Relaxed point defects in Ca2Nb2O7 (P21)

Each is one defect in a periodic cell, named by the atoms that it adds and removes. Nearby atoms may have rearranged, and its site needn't be the most stable one. Unless it was free, the lattice is the bulk crystal's, which may come from another functional.

Nb in place of one O atom (Ca16Nb17O55, charge +1), loosely relaxed in r2SCAN:
88
Lattice="7.6773 -5.4834 -0.0001 7.6773 5.4834 -0.0001 -1.9418 0 13.2896" pbc="T T T"
Ca 8.545 0.043 0.615
O 10.762 1.283 0.729
O 3.066 1.353 0.777
Ca 0.93 -0.026 0.884
O 6.481 -4.351 0.954
O 6.415 1.157 0.971
O 6.919 -1.619 1.176
Ca 4.702 -0.434 1.282
O 6.98 3.835 1.296
Ca 12.391 -0.384 1.41
O 2.574 -1.466 1.548
O 10.009 -1.388 1.714
Nb 6.759 -3.091 2.324
Nb 10.455 -3.119 2.328
Nb 10.548 2.37 2.264
Nb 6.71 2.361 2.374
O 8.67 1.633 2.48
O 8.636 -3.83 2.551
O 4.801 -2.71 2.638
O 4.768 2.774 2.669
Nb 8.866 -0.382 3.499
O 10.846 0.535 3.591
O 3.379 0.677 3.632
O 6.815 0.51 3.689
O 13.882 0.659 3.662
O 7.185 -2.116 4.094
O 2.642 -2.215 4.249
O 10.138 -2.131 4.239
O 6.933 3.273 4.245
Ca 4.73 -3.297 4.961
Nb 2.925 -0.472 5.079
Ca 4.732 2.28 5.054
Nb 6.643 5.038 5.103
O 0.958 -0.143 5.216
Nb 6.825 -0.485 5.362
Nb 10.419 -0.431 5.404
Ca 8.632 -3.293 5.527
O 4.826 -1.023 5.463
O 12.482 -0.97 5.537
Ca 8.639 2.441 5.599
O 6.384 -4.343 6.376
O 3.211 1.09 6.379
O 6.354 1.142 6.389
O 10.874 1.215 6.437
O 7.209 -1.67 6.903
O 10.186 -1.657 7.013
O 2.567 -1.634 6.968
O 7.026 3.823 6.967
O 8.631 -3.789 7.829
Ca 12.466 -0.489 7.84
Ca 4.703 -0.419 7.772
O 8.628 1.747 7.845
Nb 6.716 -3.262 8.212
O 4.827 -2.732 8.166
Nb 6.723 2.294 8.212
Nb 10.548 2.29 8.239
O 4.769 2.666 8.186
Ca 0.966 -0.561 8.329
Nb 2.829 2.243 8.284
Ca 8.659 -0.514 8.411
O 6.476 0.472 8.984
O 10.789 0.518 9.05
O 6.457 -4.961 9.066
O 3.079 0.497 9.059
O 7.226 -2.144 9.634
O 10.036 -2.172 9.749
O 2.347 -2.142 9.721
O 7.197 3.334 9.698
O 4.757 -1.004 10.699
O 0.934 0.068 10.669
O 8.628 0.078 10.685
O 4.773 4.504 10.73
Nb 6.637 -0.395 10.862
Nb -1.006 -0.405 10.986
Nb 2.881 -0.379 11.013
Nb 10.575 -0.34 11.036
Ca 8.67 -3.16 11.843
O 3.139 1.243 11.806
O 10.832 1.287 11.783
Ca 8.669 2.317 11.823
O 6.399 1.139 11.911
O 6.478 -4.373 12.053
O 6.944 -1.579 12.288
Ca 4.804 -2.785 12.4
Ca 4.744 2.731 12.427
O 6.922 3.876 12.382
O 2.643 -1.502 12.51
O 10.334 -1.452 12.56

Nb in place of one O atom (Ca16Nb17O55, charge +3), loosely relaxed in r2SCAN:
88
Lattice="7.6773 -5.4834 -0.0001 7.6773 5.4834 -0.0001 -1.9418 0 13.2896" pbc="T T T"
Nb 4.478 2.374 0.524
Ca 0.932 -0.037 0.771
O 10.785 1.193 0.84
O 6.49 -4.334 0.903
Ca 8.863 -0.243 0.894
O 6.058 1.239 0.925
O 7.089 3.792 1.228
O 10.533 -1.836 1.284
O 6.99 -1.617 1.308
O 2.597 -1.505 1.481
Ca 4.806 -0.632 1.696
Ca 12.47 -0.235 1.705
Nb 6.768 -3.164 2.34
Nb 10.469 2.361 2.306
Nb 6.82 2.417 2.431
O 8.61 -3.863 2.513
O 8.617 1.614 2.461
O 4.788 -2.792 2.619
Nb 2.774 2.231 2.586
O 4.857 2.888 2.649
O 3.427 0.536 3.557
O 11.034 0.546 3.597
O 13.881 0.533 3.601
O 6.226 0.584 3.598
O 2.624 -2.26 4.244
O 6.959 -2.243 4.225
O 7.012 3.244 4.225
O 10.35 -2.247 4.331
Ca 4.771 -3.283 4.973
Nb 2.885 -0.503 5.126
Nb 6.702 -0.469 5.074
Nb 10.573 -0.438 5.138
O 8.633 -0.056 5.142
O 0.969 -0.026 5.135
Ca 4.82 2.213 5.071
Nb 6.702 5.041 5.128
O 4.794 -1.029 5.472
O 12.498 -1.012 5.502
Ca 8.626 -3.163 5.577
Ca 8.659 2.283 5.562
O 6.386 -4.397 6.342
O 3.209 1.028 6.367
O 6.376 1.033 6.373
O 10.907 1.049 6.392
O 2.509 -1.676 6.902
O 7.076 -1.688 6.878
O 10.194 -1.666 6.935
O 7.095 3.787 6.859
O 8.616 -3.736 7.842
Ca 4.765 -0.402 7.779
Ca 12.401 -0.442 7.794
O 8.637 1.739 7.827
Nb 6.674 -3.169 8.125
O 4.757 -2.76 8.087
O 4.782 2.692 8.063
Nb 2.836 2.293 8.225
Nb 6.715 2.298 8.163
Ca 0.956 -0.51 8.266
Ca 8.618 -0.517 8.306
Nb 10.5 2.312 8.272
O 6.429 -4.936 8.995
O 3.115 0.575 9.089
O 6.462 0.557 9.068
O 10.758 0.55 9.075
O 7.108 -2.08 9.601
O 7.156 3.379 9.607
O 2.402 -2.072 9.721
O 10.028 -2.129 9.698
O 0.911 0.094 10.558
O 8.619 0.037 10.692
O 4.747 4.488 10.697
O 4.722 -0.787 10.809
Nb -1.046 -0.36 10.861
Nb 6.633 -0.301 10.959
Nb 10.559 -0.308 11.004
Nb 2.814 -0.297 11.06
Ca 8.391 -3.093 11.259
O 10.829 1.299 11.778
O 6.437 -4.342 11.947
O 2.818 1.397 11.963
Ca 8.697 2.324 12.045
O 6.536 1.113 12.18
O 6.906 -1.611 12.273
Ca 4.992 2.743 12.266
O 6.966 3.924 12.272
Ca 4.781 -2.716 12.415
O 2.652 -1.428 12.528
O 10.318 -1.47 12.562

Nb in place of one O atom (Ca16Nb17O55, charge +5), loosely relaxed in r2SCAN:
88
Lattice="7.6773 -5.4834 -0.0001 7.6773 5.4834 -0.0001 -1.9418 0 13.2896" pbc="T T T"
Nb 5.11 2.452 0.444
Ca 0.705 -0.212 0.819
O 3.325 1.554 0.77
O 6.492 -4.293 0.941
Ca 8.504 0.079 0.873
O 10.667 1.156 0.896
O 6.348 0.978 0.977
O 6.652 3.779 1.148
O 6.954 -1.6 1.293
O 2.545 -1.495 1.432
Ca 4.733 -0.647 1.489
Ca 12.468 -0.127 1.712
Nb 10.418 2.402 2.331
Nb 6.719 -3.093 2.351
O 4.543 3.06 2.429
O 8.647 -3.752 2.452
O 8.567 1.804 2.539
Nb 6.681 2.329 2.5
O 4.757 -2.749 2.586
Nb 2.822 2 2.676
O 3.414 0.502 3.571
O 11.001 0.576 3.609
O 13.871 0.62 3.619
O 6.106 0.706 3.727
O 10.294 -2.266 4.195
O 6.936 -2.191 4.235
O 2.636 -2.221 4.266
O 6.844 3.321 4.261
Ca 4.767 -3.258 4.978
Nb 6.662 -0.462 5.131
O 8.597 -0.066 5.139
O 0.958 0.029 5.086
Nb 6.693 5.1 5.127
Nb 10.564 -0.389 5.156
Ca 4.808 2.283 5.227
Nb 2.826 -0.566 5.321
O 4.774 -1.005 5.54
O 12.445 -0.946 5.531
Ca 8.594 2.28 5.479
Ca 8.6 -3.115 5.586
O 6.36 -4.359 6.382
O 3.201 1.069 6.387
O 6.376 1.068 6.447
O 10.841 1.105 6.364
O 10.189 -1.668 6.896
O 2.435 -1.616 6.918
O 7.053 -1.62 6.933
O 7.084 3.852 6.876
O 8.611 -3.707 7.839
O 8.649 1.765 7.805
Ca 4.84 -0.372 7.881
Ca 12.453 -0.414 7.855
O 4.749 -2.732 8.094
Nb 6.782 2.331 8.12
Nb 6.69 -3.154 8.187
Nb 2.823 2.315 8.213
O 4.789 2.719 8.16
Ca 8.65 -0.501 8.322
Nb 10.521 2.312 8.307
Ca 0.935 -0.466 8.367
O 6.481 -4.891 9.043
O 3.153 0.611 9.117
O 10.738 0.587 9.073
O 6.407 0.697 9.208
O 7.101 3.418 9.628
O 7.177 -2.114 9.694
O 10.121 -2.129 9.727
O 2.411 -2.027 9.709
O 12.431 -0.806 10.599
O 8.658 0 10.677
O 0.974 0.148 10.687
O 4.787 -0.886 10.794
Ca 5.1 2.422 10.818
Nb 6.735 -0.395 11.016
Nb -0.983 -0.277 10.958
Nb 2.914 -0.315 11.063
Nb 10.598 -0.254 11.053
Ca 8.549 -3.071 11.563
O 10.787 1.364 11.827
O 3.223 1.408 11.882
O 6.501 -4.311 12.094
O 6.509 1.13 12.071
Ca 8.637 2.367 12.139
O 6.824 3.888 12.248
Ca 4.826 -2.734 12.447
O 6.994 -1.55 12.471
O 2.658 -1.406 12.541
O 10.306 -1.431 12.584

Nb in place of one O atom (Ca16Nb17O55, charge +7), loosely relaxed in r2SCAN:
88
Lattice="7.6773 -5.4834 -0.0001 7.6773 5.4834 -0.0001 -1.9418 0 13.2896" pbc="T T T"
Nb 5.085 2.43 0.309
O 3.336 1.618 0.682
Ca 0.68 -0.255 0.803
Ca 8.488 0.031 0.868
O 6.468 -4.339 0.964
O 6.265 1.064 1.048
O 10.634 1.095 0.951
O 6.651 3.584 1.168
O 6.914 -1.609 1.291
O 2.537 -1.57 1.371
Ca 4.73 -0.647 1.524
Ca 12.471 -0.166 1.805
Nb 6.764 -3.121 2.348
Nb 10.504 2.383 2.345
O 8.68 -3.741 2.366
O 4.631 2.947 2.351
O 4.761 -2.758 2.593
O 8.587 1.713 2.637
Nb 2.853 2.009 2.658
Nb 6.821 2.29 2.65
O 3.407 0.477 3.514
O 11.038 0.578 3.639
O 13.886 0.621 3.635
O 6.125 0.723 3.707
O 10.352 -2.27 4.149
O 2.611 -2.22 4.246
O 6.941 -2.194 4.222
O 6.885 3.319 4.248
Ca 4.768 -3.235 4.986
O 8.613 -0.079 5.121
O 0.954 0.042 5.073
Nb 6.685 -0.48 5.154
Nb 10.58 -0.379 5.185
Nb 6.694 5.16 5.19
Nb 2.823 -0.557 5.302
Ca 4.805 2.287 5.288
O 4.771 -0.974 5.512
O 12.471 -0.941 5.538
Ca 8.638 2.274 5.53
Ca 8.636 -3.095 5.58
O 6.371 -4.327 6.379
O 3.168 1.071 6.365
O 6.41 1.069 6.432
O 10.842 1.115 6.38
O 10.199 -1.659 6.883
O 2.439 -1.618 6.906
O 7.048 -1.601 6.912
O 7.096 3.858 6.855
O 8.602 -3.674 7.838
O 8.656 1.782 7.828
Ca 12.435 -0.427 7.899
Ca 4.838 -0.346 7.874
O 4.746 -2.713 8.08
Nb 6.784 2.341 8.122
O 4.787 2.702 8.113
Nb 6.686 -3.132 8.202
Nb 2.814 2.321 8.226
Ca 8.641 -0.487 8.322
Ca 0.928 -0.442 8.346
Nb 10.526 2.341 8.303
O 6.474 -4.864 9.036
O 3.142 0.621 9.108
O 10.721 0.61 9.089
O 6.411 0.716 9.214
O 7.079 3.454 9.604
O 7.154 -2.082 9.687
O 10.13 -2.119 9.733
O 2.415 -1.996 9.714
O 12.412 -0.783 10.575
O 8.652 -0.025 10.701
O 0.965 0.152 10.686
O 4.765 -0.863 10.799
Ca 5.107 2.439 10.79
Nb -1 -0.27 10.949
Nb 2.885 -0.369 11.031
Nb 6.714 -0.369 11.022
Nb 10.589 -0.203 11.019
Ca 8.47 -3.062 11.496
O 3.215 1.43 11.874
O 10.753 1.371 11.858
O 6.483 -4.317 12.096
O 6.479 1.136 12.098
Ca 8.592 2.392 12.243
O 6.764 3.879 12.226
Ca 4.818 -2.738 12.451
O 6.961 -1.548 12.46
O 2.651 -1.389 12.548
O 10.33 -1.462 12.602

Nb in place of one O atom (Ca16Nb17O55, charge -1), loosely relaxed in r2SCAN:
88
Lattice="7.6773 -5.4834 -0.0001 7.6773 5.4834 -0.0001 -1.9418 0 13.2896" pbc="T T T"
Ca 8.565 0.035 0.596
O 10.774 1.282 0.709
O 3.076 1.304 0.76
O 6.448 -4.354 0.941
Ca 0.918 -0.069 0.876
O 6.413 1.145 0.878
O 6.924 -1.628 1.169
O 6.981 3.802 1.292
Ca 4.713 -0.455 1.36
Ca 12.386 -0.443 1.414
O 2.562 -1.491 1.57
O 10.061 -1.429 1.592
Nb 6.753 -3.112 2.321
Nb 10.453 -3.122 2.294
Nb 10.54 2.328 2.272
Nb 6.662 2.269 2.36
O 8.617 -3.831 2.499
O 8.652 1.615 2.458
O 4.799 -2.695 2.639
O 4.744 2.811 2.61
Nb 8.765 -0.381 3.489
O 6.557 0.575 3.578
O 10.801 0.556 3.565
O 3.338 0.71 3.617
O 6.217 -4.771 3.677
O 7.25 -2.048 4.062
O 10.128 -2.098 4.183
O 6.929 3.3 4.215
O 2.639 -2.216 4.253
Ca 4.729 -3.282 4.965
Ca 4.763 2.261 4.992
Nb 2.965 -0.473 5.077
Nb 6.641 5.029 5.106
O 0.95 -0.129 5.2
O 4.831 -0.982 5.402
Nb 6.976 -0.414 5.354
Nb 10.333 -0.416 5.401
Ca 8.656 -3.298 5.511
O 12.459 -0.961 5.501
Ca 8.634 2.475 5.601
O 6.356 -4.334 6.381
O 3.236 1.107 6.362
O 6.419 1.23 6.368
O 10.865 1.222 6.438
O 7.078 -1.688 6.948
O 10.184 -1.691 7.01
O 2.593 -1.619 6.966
O 7.024 3.872 6.958
Ca 4.753 -0.461 7.705
O 8.647 -3.831 7.804
Ca 12.474 -0.449 7.793
O 8.626 1.772 7.868
Nb 6.74 -3.222 8.186
Nb 6.721 2.308 8.188
Nb 10.55 2.299 8.246
O 4.775 2.694 8.204
O 4.803 -2.786 8.265
Ca 0.972 -0.556 8.337
Nb 2.841 2.25 8.269
Ca 8.653 -0.518 8.369
O 3.117 0.476 9.03
O 6.457 0.476 8.974
O 10.769 0.483 9.033
O 6.471 -4.986 9.06
O 7.25 -2.136 9.647
O 10.035 -2.171 9.744
O 2.338 -2.132 9.734
O 7.201 3.347 9.688
O 4.764 -1.004 10.716
O 0.95 0.101 10.672
O 8.626 0.096 10.672
O 4.774 4.514 10.747
Nb 6.647 -0.387 10.837
Nb -1.006 -0.372 10.948
Nb 2.897 -0.349 10.999
Nb 10.576 -0.329 11.003
O 3.166 1.292 11.741
O 10.841 1.308 11.741
Ca 8.675 2.345 11.804
Ca 8.68 -3.147 11.851
O 6.418 1.148 11.896
O 6.469 -4.36 12.05
O 6.94 -1.575 12.272
O 6.947 3.893 12.348
Ca 4.802 -2.766 12.398
Ca 4.772 2.759 12.43
O 2.651 -1.458 12.517
O 10.329 -1.439 12.537

Nb in place of one O atom (Ca16Nb17O55, charge -3), loosely relaxed in r2SCAN:
88
Lattice="7.6773 -5.4834 -0.0001 7.6773 5.4834 -0.0001 -1.9418 0 13.2896" pbc="T T T"
O 3.186 1.299 0.732
Ca 0.874 0.016 0.771
O 10.698 1.348 0.793
O 6.313 -4.359 0.879
Ca 8.586 -0.052 0.896
O 6.442 1.189 1.001
O 6.766 -1.529 1.091
Ca 4.689 -0.42 1.274
O 6.984 3.872 1.304
Ca 12.386 -0.415 1.491
O 2.452 -1.389 1.579
O 10.306 -1.335 1.646
O 8.574 -3.443 1.969
Nb 6.568 -3.059 2.193
Nb 10.554 -3.073 2.231
Nb 10.424 2.445 2.306
Nb 6.726 2.38 2.419
O 4.672 -2.566 2.606
O 8.615 1.706 2.605
O 4.81 2.89 2.705
O 6.402 -4.837 3.637
O 11.116 0.63 3.641
O 3.035 0.728 3.673
O 6.179 0.656 3.708
Ca 8.495 -3.874 4.093
O 6.91 -2.2 4.102
O 10.146 -2.257 4.349
O 2.55 -2.168 4.296
O 7.06 3.293 4.278
Ca 4.771 -3.269 4.976
Ca 4.741 2.133 5.016
Nb 6.734 -0.507 5.13
Nb 10.539 -0.466 5.08
O 8.634 0.028 5.054
Nb 6.644 4.989 5.23
Nb 2.835 -0.484 5.251
O 12.422 -1.101 5.479
O 4.79 -0.998 5.476
Ca 8.644 2.266 5.61
O 0.892 0.075 5.676
O 6.197 -4.487 6.435
O 6.357 1.029 6.432
O 10.879 1.083 6.358
O 3.253 1.084 6.509
Nb 9.002 -3.197 6.626
O 7.252 -1.716 6.81
O 2.551 -1.7 6.958
O 7.01 3.748 6.964
O 10.261 -1.535 7.054
Ca 4.812 -0.473 7.814
Ca 12.423 -0.518 7.79
O 8.655 1.701 7.852
O 4.804 -2.784 8.109
Nb 6.897 -3.305 8.183
Nb 6.727 2.238 8.245
Nb 10.624 2.231 8.249
Ca 1.008 -0.626 8.333
O 4.846 2.663 8.263
Ca 8.655 -0.553 8.446
Nb 2.836 2.244 8.499
O 6.541 -5.091 9.025
O 3.125 0.366 9.1
O 6.479 0.464 9.092
O 10.811 0.47 9.076
O 2.413 -2.185 9.723
O 7.205 -2.087 9.688
O 7.273 3.29 9.732
O 9.94 -2.109 9.951
O 0.965 0.089 10.689
O 4.796 -1.018 10.83
O 8.646 0.14 10.761
O 4.788 4.472 10.764
Nb -0.982 -0.415 10.907
Nb 6.715 -0.456 10.97
Nb 2.92 -0.389 11.011
Nb 10.593 -0.376 11.069
O 10.853 1.3 11.745
Ca 8.72 -3.167 11.848
O 3.198 1.241 11.802
Ca 8.656 2.293 11.857
O 6.458 -4.379 11.993
O 6.437 1.069 12.068
Ca 4.812 -2.776 12.365
O 7.005 -1.635 12.403
O 6.943 3.883 12.357
O 2.585 -1.521 12.507
Ca 4.817 2.706 12.478
O 10.391 -1.442 12.626

Nb in place of one O atom (Ca16Nb17O55, charge +2, atomic moments summing to 0.8 μB), loosely relaxed in r2SCAN:
88
Lattice="7.6773 -5.4834 -0.0001 7.6773 5.4834 -0.0001 -1.9418 0 13.2896" pbc="T T T"
Ca 8.557 0.06 0.6
O 10.772 1.303 0.721
O 3.059 1.374 0.779
O 6.48 -4.335 0.948
Ca 0.928 -0.01 0.886
O 6.438 1.169 0.996
O 6.951 -1.608 1.203
Ca 4.724 -0.412 1.247
O 6.967 3.858 1.299
Ca 12.387 -0.372 1.408
O 2.598 -1.428 1.522
O 10.003 -1.377 1.751
Nb 10.563 2.412 2.238
Nb 6.756 -3.093 2.322
Nb 10.468 -3.131 2.341
Nb 6.725 2.393 2.38
O 8.695 1.67 2.466
O 8.637 -3.809 2.572
O 4.811 -2.686 2.641
O 4.774 2.763 2.687
Nb 8.943 -0.341 3.455
O 10.868 0.558 3.578
O 3.371 0.688 3.648
O 6.951 0.491 3.718
O 13.868 0.641 3.653
O 7.165 -2.118 4.121
O 2.635 -2.207 4.241
O 10.138 -2.114 4.26
O 6.93 3.264 4.258
Ca 4.704 -3.326 4.938
Nb 2.883 -0.47 5.089
Ca 4.724 2.277 5.07
Nb 6.634 5.044 5.107
O 0.948 -0.131 5.201
Nb 6.724 -0.529 5.353
Nb 10.463 -0.442 5.417
Ca 8.621 -3.274 5.526
O 4.816 -1.064 5.471
O 12.477 -0.986 5.549
Ca 8.628 2.43 5.595
O 6.371 -4.365 6.366
O 3.229 1.051 6.386
O 6.386 1.09 6.351
O 10.808 1.206 6.396
O 7.192 -1.678 6.902
O 10.205 -1.672 7.018
O 2.548 -1.644 6.962
O 7.024 3.802 6.971
O 8.629 -3.794 7.81
Ca 4.676 -0.445 7.82
O 8.62 1.739 7.842
Ca 12.48 -0.526 7.887
O 4.81 -2.769 8.141
Nb 6.714 -3.264 8.213
Nb 6.73 2.293 8.238
O 4.773 2.618 8.162
Ca 0.958 -0.557 8.338
Nb 2.82 2.237 8.294
Nb 10.53 2.289 8.255
Ca 8.653 -0.525 8.397
O 6.48 0.461 8.963
O 10.78 0.511 9.025
O 6.475 -4.967 9.064
O 3.055 0.491 9.072
O 7.216 -2.156 9.632
O 2.342 -2.152 9.725
O 7.19 3.324 9.714
O 10.038 -2.182 9.753
O 4.755 -0.994 10.672
O 0.933 0.053 10.685
O 8.627 0.076 10.671
O 4.771 4.514 10.701
Nb 6.638 -0.387 10.853
Nb -1.011 -0.392 10.999
Nb 2.883 -0.37 11.023
Nb 10.573 -0.333 11.033
Ca 8.668 -3.147 11.842
O 3.132 1.235 11.845
O 10.837 1.295 11.768
Ca 8.669 2.33 11.821
O 6.394 1.147 11.895
O 6.478 -4.36 12.059
O 6.94 -1.565 12.283
Ca 4.807 -2.772 12.397
Ca 4.74 2.74 12.424
O 6.904 3.885 12.391
O 2.665 -1.513 12.509
O 10.337 -1.44 12.558

Nb in place of one O atom (Ca16Nb17O55, charge +4, atomic moments summing to 0.8 μB), loosely relaxed in r2SCAN:
88
Lattice="7.6773 -5.4834 -0.0001 7.6773 5.4834 -0.0001 -1.9418 0 13.2896" pbc="T T T"
Nb 4.473 2.385 0.509
Ca 0.845 -0.122 0.781
O 6.474 -4.334 0.914
Ca 8.881 -0.25 0.876
O 6.047 1.245 0.916
O 10.8 1.191 0.86
O 6.993 3.741 1.203
O 10.499 -1.909 1.257
O 6.999 -1.619 1.303
O 2.6 -1.493 1.48
Ca 4.821 -0.617 1.707
Ca 12.472 -0.246 1.745
Nb 6.746 -3.155 2.337
Nb 10.483 2.374 2.312
O 8.622 1.615 2.448
O 8.62 -3.911 2.457
Nb 6.836 2.369 2.454
Nb 10.392 -3.257 2.639
O 4.795 -2.771 2.627
O 4.832 2.855 2.612
O 3.406 0.538 3.557
O 11.042 0.548 3.606
O 13.884 0.545 3.606
O 6.232 0.576 3.578
O 2.624 -2.266 4.244
O 6.998 -2.249 4.211
O 6.996 3.243 4.203
O 10.379 -2.253 4.317
Ca 4.781 -3.274 4.985
Nb 2.881 -0.508 5.136
Nb 6.712 -0.473 5.076
O 8.645 -0.055 5.128
O 0.967 -0.027 5.125
Ca 4.823 2.213 5.076
Nb 6.7 5.053 5.138
Nb 10.583 -0.412 5.163
O 4.802 -1.019 5.452
O 12.501 -1.011 5.506
Ca 8.636 -3.159 5.601
Ca 8.651 2.292 5.567
O 6.389 -4.398 6.346
O 3.204 1.027 6.366
O 6.4 1.033 6.356
O 10.913 1.055 6.393
O 2.513 -1.67 6.904
O 7.075 -1.684 6.863
O 10.194 -1.666 6.919
O 7.1 3.79 6.852
Ca 4.767 -0.391 7.777
Ca 12.411 -0.448 7.817
O 8.646 1.749 7.83
O 8.615 -3.722 7.854
O 4.787 2.684 8.048
Nb 6.67 -3.161 8.127
O 4.755 -2.748 8.077
Nb 2.843 2.293 8.23
Nb 6.723 2.305 8.167
Ca 0.953 -0.499 8.267
Ca 8.622 -0.511 8.3
Nb 10.502 2.325 8.288
O 6.43 -4.915 9.012
O 3.114 0.583 9.095
O 6.466 0.565 9.063
O 10.763 0.56 9.078
O 7.101 -2.059 9.59
O 7.151 3.392 9.604
O 2.408 -2.062 9.738
O 10.044 -2.117 9.695
O 0.913 0.089 10.563
O 8.627 0.038 10.691
O 4.749 4.501 10.696
O 4.717 -0.757 10.823
Nb -1.044 -0.355 10.874
Nb 6.638 -0.293 10.952
Nb 10.563 -0.294 11.005
Nb 2.807 -0.308 11.066
Ca 8.392 -3.077 11.217
O 10.837 1.309 11.779
O 6.466 -4.352 11.989
O 2.794 1.4 11.979
Ca 8.7 2.322 12.058
O 6.557 1.11 12.187
Ca 4.994 2.713 12.222
O 6.911 -1.613 12.256
O 6.953 3.909 12.271
Ca 4.797 -2.716 12.41
O 2.652 -1.424 12.542
O 10.313 -1.46 12.575

Nb in place of one O atom (Ca16Nb17O55, charge +6, atomic moments summing to 0.9 μB), loosely relaxed in r2SCAN:
88
Lattice="7.6773 -5.4834 -0.0001 7.6773 5.4834 -0.0001 -1.9418 0 13.2896" pbc="T T T"
Nb 5.096 2.442 0.385
O 3.343 1.574 0.743
Ca 0.694 -0.223 0.813
Ca 8.497 0.066 0.864
O 10.646 1.152 0.912
O 6.481 -4.312 0.953
O 6.331 1.021 1.007
O 6.648 3.699 1.172
O 6.938 -1.603 1.288
O 2.538 -1.499 1.435
Ca 4.739 -0.641 1.497
Ca 12.463 -0.136 1.752
Nb 6.739 -3.101 2.349
Nb 10.461 2.408 2.335
O 8.661 -3.744 2.418
O 4.584 3.013 2.404
O 4.756 -2.748 2.587
O 8.574 1.772 2.589
Nb 6.752 2.318 2.576
Nb 2.835 2.007 2.675
O 3.412 0.498 3.561
O 11.016 0.579 3.617
O 13.877 0.62 3.627
O 6.109 0.722 3.714
O 10.318 -2.265 4.177
O 6.934 -2.188 4.226
O 2.628 -2.219 4.264
O 6.881 3.314 4.258
Ca 4.766 -3.244 4.98
Nb 6.67 -0.466 5.141
O 8.604 -0.071 5.128
O 0.954 0.035 5.088
Nb 10.569 -0.382 5.164
Nb 6.69 5.128 5.156
Nb 2.821 -0.562 5.317
Ca 4.803 2.281 5.254
O 4.772 -0.986 5.527
O 12.457 -0.948 5.527
Ca 8.619 2.277 5.509
Ca 8.612 -3.101 5.581
O 6.36 -4.349 6.379
O 3.187 1.069 6.384
O 6.394 1.071 6.437
O 10.844 1.107 6.37
O 10.194 -1.664 6.886
O 2.44 -1.619 6.92
O 7.048 -1.613 6.919
O 7.084 3.856 6.874
O 8.605 -3.694 7.834
O 8.653 1.772 7.818
Ca 4.834 -0.364 7.88
Ca 12.447 -0.421 7.869
O 4.748 -2.726 8.089
Nb 6.782 2.335 8.124
O 4.788 2.712 8.147
Nb 6.688 -3.148 8.195
Nb 2.818 2.317 8.214
Ca 8.645 -0.497 8.32
Nb 10.524 2.322 8.311
Ca 0.93 -0.456 8.36
O 6.477 -4.879 9.041
O 3.148 0.618 9.117
O 10.734 0.59 9.08
O 6.407 0.7 9.204
O 7.096 3.424 9.626
O 7.172 -2.1 9.687
O 10.117 -2.125 9.725
O 2.413 -2.019 9.718
O 12.425 -0.81 10.589
O 8.656 0.003 10.689
O 0.968 0.142 10.684
O 4.776 -0.878 10.795
Ca 5.086 2.413 10.79
Nb 6.725 -0.387 11.013
Nb -0.991 -0.287 10.957
Nb 10.595 -0.241 11.033
Nb 2.899 -0.34 11.054
Ca 8.513 -3.072 11.515
O 10.781 1.355 11.84
O 3.21 1.411 11.883
O 6.494 -4.319 12.092
O 6.49 1.132 12.073
Ca 8.619 2.361 12.141
O 6.807 3.883 12.25
Ca 4.825 -2.74 12.444
O 6.983 -1.549 12.462
O 2.65 -1.406 12.544
O 10.315 -1.458 12.582

Nb in place of one O atom (Ca16Nb17O55, charge -2, atomic moments summing to 0.9 μB), loosely relaxed in r2SCAN:
88
Lattice="7.6773 -5.4834 -0.0001 7.6773 5.4834 -0.0001 -1.9418 0 13.2896" pbc="T T T"
O 3.193 1.307 0.736
Ca 0.873 0.023 0.785
O 10.693 1.346 0.791
O 6.318 -4.344 0.883
Ca 8.588 -0.037 0.905
O 6.445 1.196 1.003
O 6.772 -1.522 1.089
Ca 4.687 -0.41 1.275
O 6.977 3.881 1.308
Ca 12.394 -0.403 1.475
O 2.46 -1.386 1.574
O 10.312 -1.34 1.614
O 8.58 -3.442 1.979
Nb 10.565 -3.057 2.226
Nb 6.569 -3.036 2.189
Nb 10.426 2.45 2.298
Nb 6.73 2.388 2.416
O 4.676 -2.571 2.603
O 8.615 1.716 2.614
O 4.808 2.889 2.705
O 11.125 0.625 3.627
O 6.425 -4.839 3.65
O 6.17 0.647 3.703
O 3.033 0.714 3.678
Ca 8.506 -3.855 4.097
O 6.911 -2.202 4.097
O 10.172 -2.255 4.326
O 2.558 -2.18 4.294
O 7.052 3.29 4.287
Ca 4.787 -3.272 4.984
Ca 4.742 2.14 5.024
Nb 6.738 -0.498 5.114
Nb 10.552 -0.459 5.061
O 8.642 0.01 5.056
Nb 2.851 -0.502 5.236
Nb 6.655 4.986 5.23
O 12.436 -1.092 5.487
O 4.786 -0.995 5.485
Ca 8.643 2.258 5.607
O 0.912 0.074 5.665
O 6.23 -4.475 6.45
O 6.37 1.021 6.43
O 10.886 1.064 6.359
O 3.231 1.101 6.5
Nb 8.986 -3.203 6.621
O 7.246 -1.754 6.808
O 2.552 -1.704 6.954
O 10.25 -1.588 7.042
O 7.015 3.749 6.969
Ca 4.807 -0.466 7.813
Ca 12.425 -0.522 7.795
O 8.655 1.697 7.852
O 4.805 -2.784 8.108
Nb 6.858 -3.293 8.225
Nb 6.728 2.237 8.245
Ca 1.001 -0.625 8.333
Nb 10.611 2.231 8.254
O 4.835 2.643 8.252
Ca 8.649 -0.551 8.44
Nb 2.841 2.232 8.516
O 6.527 -5.078 9.038
O 3.112 0.364 9.096
O 6.484 0.457 9.088
O 10.802 0.464 9.068
O 2.409 -2.192 9.723
O 7.209 -2.116 9.699
O 7.265 3.289 9.727
O 9.941 -2.126 9.947
O 0.963 0.081 10.687
O 4.795 -1.014 10.806
O 8.636 0.122 10.752
O 4.784 4.474 10.756
Nb -0.987 -0.418 10.923
Nb 2.913 -0.387 11.02
Nb 6.697 -0.423 10.985
Nb 10.59 -0.373 11.068
O 10.843 1.299 11.746
O 3.195 1.242 11.803
Ca 8.71 -3.161 11.862
Ca 8.658 2.297 11.863
O 6.462 -4.378 11.999
O 6.432 1.087 12.077
Ca 4.81 -2.777 12.355
O 6.988 -1.619 12.398
O 6.936 3.882 12.366
O 2.593 -1.52 12.51
Ca 4.803 2.719 12.484
O 10.39 -1.44 12.62
